Relaxed structures: P-4m2 InGaSb2(112) [zincblende (110)] on P63/mmc Sc2O2S(0001)

2 cells of InGaSb2(112) on 10 of Sc2O2S(0001), with [1-10] along [1-100]; the film is strained by −1.6% and −2.8% in the plane and +1.8% along its normal. The learned potential PET-MAD placed the film on the substrate, for up to three pairs of terminations. DFT then relaxed up to 6 Å on each side of the interface, with the rest of the substrate held and the rest of the film rigid, and the same atoms of each slab alone.

The interface (20 Ga, 20 In, 60 O, 30 S, 40 Sb and 60 Sc atoms), relaxed in r2SCAN+rVV10:
230
Lattice="0 6.1096 0 -17.6369 0 0 0 0 56" pbc="T T F"
O -14.112 2.038 7.533
O -10.585 2.038 7.533
O -7.058 2.038 7.533
O -3.53 2.038 7.533
O -0.003 2.038 7.533
O -15.876 5.092 7.533
O -12.348 5.092 7.533
O -8.821 5.092 7.533
O -5.294 5.092 7.533
O -1.766 5.092 7.533
Sc -15.877 1.018 8.11
Sc -12.35 1.018 8.11
Sc -8.823 1.018 8.11
Sc -5.295 1.018 8.11
Sc -1.768 1.018 8.11
Sc -14.114 4.072 8.11
Sc -10.586 4.072 8.11
Sc -7.059 4.072 8.11
Sc -3.532 4.072 8.11
Sc -0.004 4.072 8.11
S -15.877 3.054 9.893
S -12.35 3.054 9.893
S -8.822 3.054 9.893
S -5.295 3.054 9.893
S -1.768 3.054 9.893
S -14.114 6.109 9.893
S -10.586 6.109 9.893
S -7.059 6.109 9.893
S -3.531 6.109 9.893
S -0.004 6.109 9.893
Sc -15.877 1.016 11.681
Sc -12.349 1.016 11.681
Sc -8.822 1.016 11.681
Sc -5.295 1.016 11.681
Sc -1.767 1.016 11.681
Sc -14.113 4.071 11.681
Sc -10.586 4.071 11.681
Sc -7.058 4.071 11.681
Sc -3.531 4.071 11.681
Sc -0.003 4.071 11.681
O -14.114 2.036 12.197
O -10.586 2.036 12.197
O -7.059 2.036 12.197
O -3.532 2.036 12.197
O -0.004 2.036 12.197
O -15.877 5.091 12.197
O -12.35 5.091 12.197
O -8.823 5.091 12.197
O -5.295 5.091 12.197
O -1.768 5.091 12.197
O -15.873 1.018 13.827
O -12.346 1.018 13.827
O -8.818 1.018 13.827
O -5.291 1.018 13.827
O -1.764 1.018 13.827
O -14.11 4.073 13.827
O -10.582 4.073 13.827
O -7.055 4.073 13.827
O -3.527 4.073 13.827
O 0 4.073 13.827
Sc -14.11 2.036 14.351
Sc -10.582 2.036 14.351
Sc -7.055 2.036 14.351
Sc -3.527 2.036 14.351
Sc 0 2.036 14.351
Sc -15.873 5.091 14.351
Sc -12.346 5.091 14.351
Sc -8.818 5.091 14.351
Sc -5.291 5.091 14.351
Sc -1.764 5.091 14.351
S -14.11 0 16.143
S -10.582 0 16.143
S -7.055 0 16.143
S -3.527 0 16.143
S 0 0 16.143
S -15.873 3.055 16.143
S -12.346 3.055 16.143
S -8.818 3.055 16.143
S -5.291 3.055 16.143
S -1.764 3.055 16.143
Sc -14.11 2.036 17.936
Sc -10.582 2.036 17.936
Sc -7.055 2.036 17.936
Sc -3.527 2.036 17.936
Sc 0 2.036 17.936
Sc -15.873 5.091 17.936
Sc -12.346 5.091 17.936
Sc -8.818 5.091 17.936
Sc -5.291 5.091 17.936
Sc -1.764 5.091 17.936
O -15.873 1.018 18.459
O -12.346 1.018 18.459
O -8.818 1.018 18.459
O -5.291 1.018 18.459
O -1.764 1.018 18.459
O -14.11 4.073 18.459
O -10.582 4.073 18.459
O -7.055 4.073 18.459
O -3.527 4.073 18.459
O 0 4.073 18.459
O -14.107 2.033 20.084
O -10.578 2.04 20.087
O -7.055 2.044 20.086
O -3.533 2.04 20.089
O -0.003 2.031 20.083
O -15.874 5.088 20.078
O -12.342 5.089 20.081
O -8.815 5.088 20.087
O -5.295 5.087 20.087
O -1.768 5.089 20.082
Sc -15.873 1.014 20.598
Sc -12.348 1.017 20.6
Sc -8.822 1.019 20.596
Sc -5.288 1.018 20.598
Sc -1.764 1.017 20.602
Sc -14.113 4.069 20.607
Sc -10.589 4.074 20.606
Sc -7.055 4.074 20.596
Sc -3.521 4.074 20.608
Sc 0.002 4.067 20.608
S -7.057 0.038 22.383
S -15.877 3.053 22.393
S -12.338 3.058 22.402
S -8.809 3.061 22.425
S -5.307 3.059 22.431
S -1.769 3.055 22.403
S -14.108 6.08 22.371
S -10.574 6.105 22.379
S -3.539 6.097 22.38
S -0.003 6.081 22.376
Sc -15.878 0.975 24.114
Sc -12.356 0.996 24.131
Sc -1.751 0.989 24.131
Sc -7.061 4.167 24.136
Sc -8.858 1.031 24.158
Sc -5.26 1.021 24.16
Sc -0.002 4.047 24.244
Sc -14.109 4.055 24.235
Sc -10.585 4.081 24.241
Sc -3.53 4.072 24.248
O -17.62 1.974 24.722
O -14.132 1.96 24.684
O -3.496 1.976 24.722
O -15.873 5.074 24.743
O -12.311 5.112 24.713
O -1.799 5.098 24.717
O -8.771 5.161 24.695
O -5.351 5.164 24.703
O -10.607 2 24.75
O -7.078 2.005 24.949
In -7.086 2.245 27.347
Sb -4.552 3.474 27.337
Sb -13.583 3.329 27.352
Sb -0.499 3.611 27.527
Sb -9.501 3.712 27.464
In -15.916 2.112 28.16
Ga -11.419 2.123 28.194
Ga -2.538 2.127 28.243
Sb -7.13 0.462 29.723
In -13.648 4.714 29.803
In -4.958 4.822 29.762
Ga -9.137 4.85 29.834
Sb -11.36 0.186 29.919
Sb -2.569 0.172 29.941
Ga -0.423 4.758 29.926
Sb -15.93 0.18 30.101
Sb -9.149 3.347 32.049
Ga -7.047 1.748 32.107
Sb -0.378 3.27 32.112
Ga -15.854 1.775 32.217
In -11.448 1.789 32.206
In -2.718 1.789 32.21
Sb -13.741 3.338 32.245
Sb -4.979 3.392 32.197
Sb -15.818 0.262 34.357
Sb -7 0.262 34.357
Ga -13.685 4.82 34.443
In -9.276 4.793 34.444
Ga -4.867 4.82 34.443
In -0.458 4.793 34.444
Sb -11.554 0.26 34.53
Sb -2.735 0.26 34.53
Sb -13.649 3.317 36.638
Sb -4.831 3.317 36.638
In -15.926 1.739 36.724
In -7.107 1.739 36.724
Ga -11.516 1.765 36.723
Ga -2.698 1.765 36.723
Sb -9.385 3.315 36.81
Sb -0.566 3.315 36.81
Sb -11.48 0.262 38.918
Sb -2.662 0.262 38.918
In -13.757 4.793 39.004
Ga -9.348 4.82 39.004
In -4.938 4.793 39.004
Ga -0.529 4.82 39.004
Sb -16.034 0.26 39.09
Sb -7.216 0.26 39.09
Sb -9.311 3.317 41.198
Sb -0.493 3.317 41.198
In -11.588 1.739 41.285
In -2.769 1.739 41.285
Ga -15.997 1.765 41.284
Ga -7.179 1.765 41.284
Sb -13.865 3.315 41.371
Sb -5.047 3.315 41.371
Sb -15.961 0.262 43.478
Sb -7.142 0.262 43.478
Ga -13.828 4.82 43.564
In -9.419 4.793 43.565
Ga -5.01 4.82 43.564
In -0.6 4.793 43.565
Sb -11.696 0.26 43.651
Sb -2.878 0.26 43.651
Sb -13.775 3.274 45.715
Sb -4.957 3.274 45.715
Ga -11.644 1.721 45.902
Ga -2.826 1.721 45.902
Sb -9.504 3.268 45.889
Sb -0.685 3.268 45.889
In -16.042 1.648 45.951
In -7.224 1.648 45.951
In -13.827 5.266 47.633
Ga -9.474 5.271 47.572
In -5.008 5.266 47.633
Ga -0.656 5.271 47.572
Sb -11.541 0.583 48.322
Sb -2.723 0.583 48.322
Sb -16.174 0.37 48.502
Sb -7.355 0.37 48.502

The strained slab of P-4m2 InGaSb2(112) [zincblende (110)] alone (20 Ga, 20 In and 40 Sb atoms), relaxed in r2SCAN+rVV10:
80
Lattice="0 6.1096 0 -17.6369 0 0 0 0 34.56" pbc="T T F"
Sb -13.558 3.408 6.621
Sb -4.739 3.409 6.621
Sb -9.389 3.676 6.832
Sb -0.571 3.677 6.831
In -15.924 2.227 7.494
In -7.105 2.227 7.493
Ga -11.435 2.214 7.587
Ga -2.617 2.215 7.587
In -13.691 4.741 9.13
In -4.873 4.742 9.13
Sb -11.399 0.226 9.292
Sb -2.581 0.226 9.291
Ga -9.254 4.785 9.259
Ga -0.436 4.785 9.258
Sb -15.956 0.249 9.438
Sb -7.137 0.25 9.438
Sb -9.216 3.305 11.486
Sb -0.398 3.305 11.486
Ga -15.883 1.776 11.618
In -11.523 1.76 11.623
Ga -7.064 1.775 11.618
In -2.705 1.761 11.622
Sb -13.779 3.369 11.616
Sb -4.961 3.369 11.616
Sb -15.844 0.252 13.778
Sb -7.026 0.252 13.778
Ga -13.712 4.81 13.864
In -9.302 4.784 13.865
Ga -4.893 4.81 13.864
In -0.484 4.784 13.865
Sb -11.58 0.251 13.951
Sb -2.761 0.251 13.951
In -15.952 1.729 16.145
In -7.133 1.729 16.145
Ga -11.543 1.755 16.144
Ga -2.724 1.755 16.144
Sb -13.675 3.307 16.059
Sb -4.857 3.307 16.059
Sb -9.411 3.305 16.231
Sb -0.592 3.305 16.231
Sb -11.506 0.252 18.339
Sb -2.688 0.252 18.339
In -13.783 4.784 18.425
Ga -9.374 4.81 18.424
In -4.964 4.784 18.425
Ga -0.555 4.81 18.424
Sb -16.06 0.251 18.511
Sb -7.242 0.251 18.511
Sb -9.337 3.307 20.619
Sb -0.519 3.307 20.619
In -11.614 1.729 20.706
In -2.795 1.729 20.706
Ga -16.023 1.755 20.705
Ga -7.205 1.755 20.705
Sb -13.891 3.305 20.792
Sb -5.073 3.305 20.792
Sb -15.987 0.252 22.899
Sb -7.169 0.252 22.899
Ga -13.854 4.81 22.985
In -9.445 4.784 22.986
Ga -5.036 4.81 22.985
In -0.626 4.784 22.986
Sb -11.722 0.251 23.072
Sb -2.904 0.251 23.072
Sb -13.801 3.264 25.136
Sb -4.983 3.264 25.136
Ga -11.671 1.711 25.323
Ga -2.852 1.711 25.323
Sb -9.53 3.259 25.31
Sb -0.711 3.259 25.31
In -16.068 1.639 25.372
In -7.25 1.639 25.372
Ga -9.5 5.261 26.993
Ga -0.682 5.261 26.993
In -13.853 5.256 27.054
In -5.035 5.256 27.054
Sb -11.567 0.573 27.743
Sb -2.749 0.573 27.743
Sb -16.2 0.36 27.923
Sb -7.381 0.36 27.923
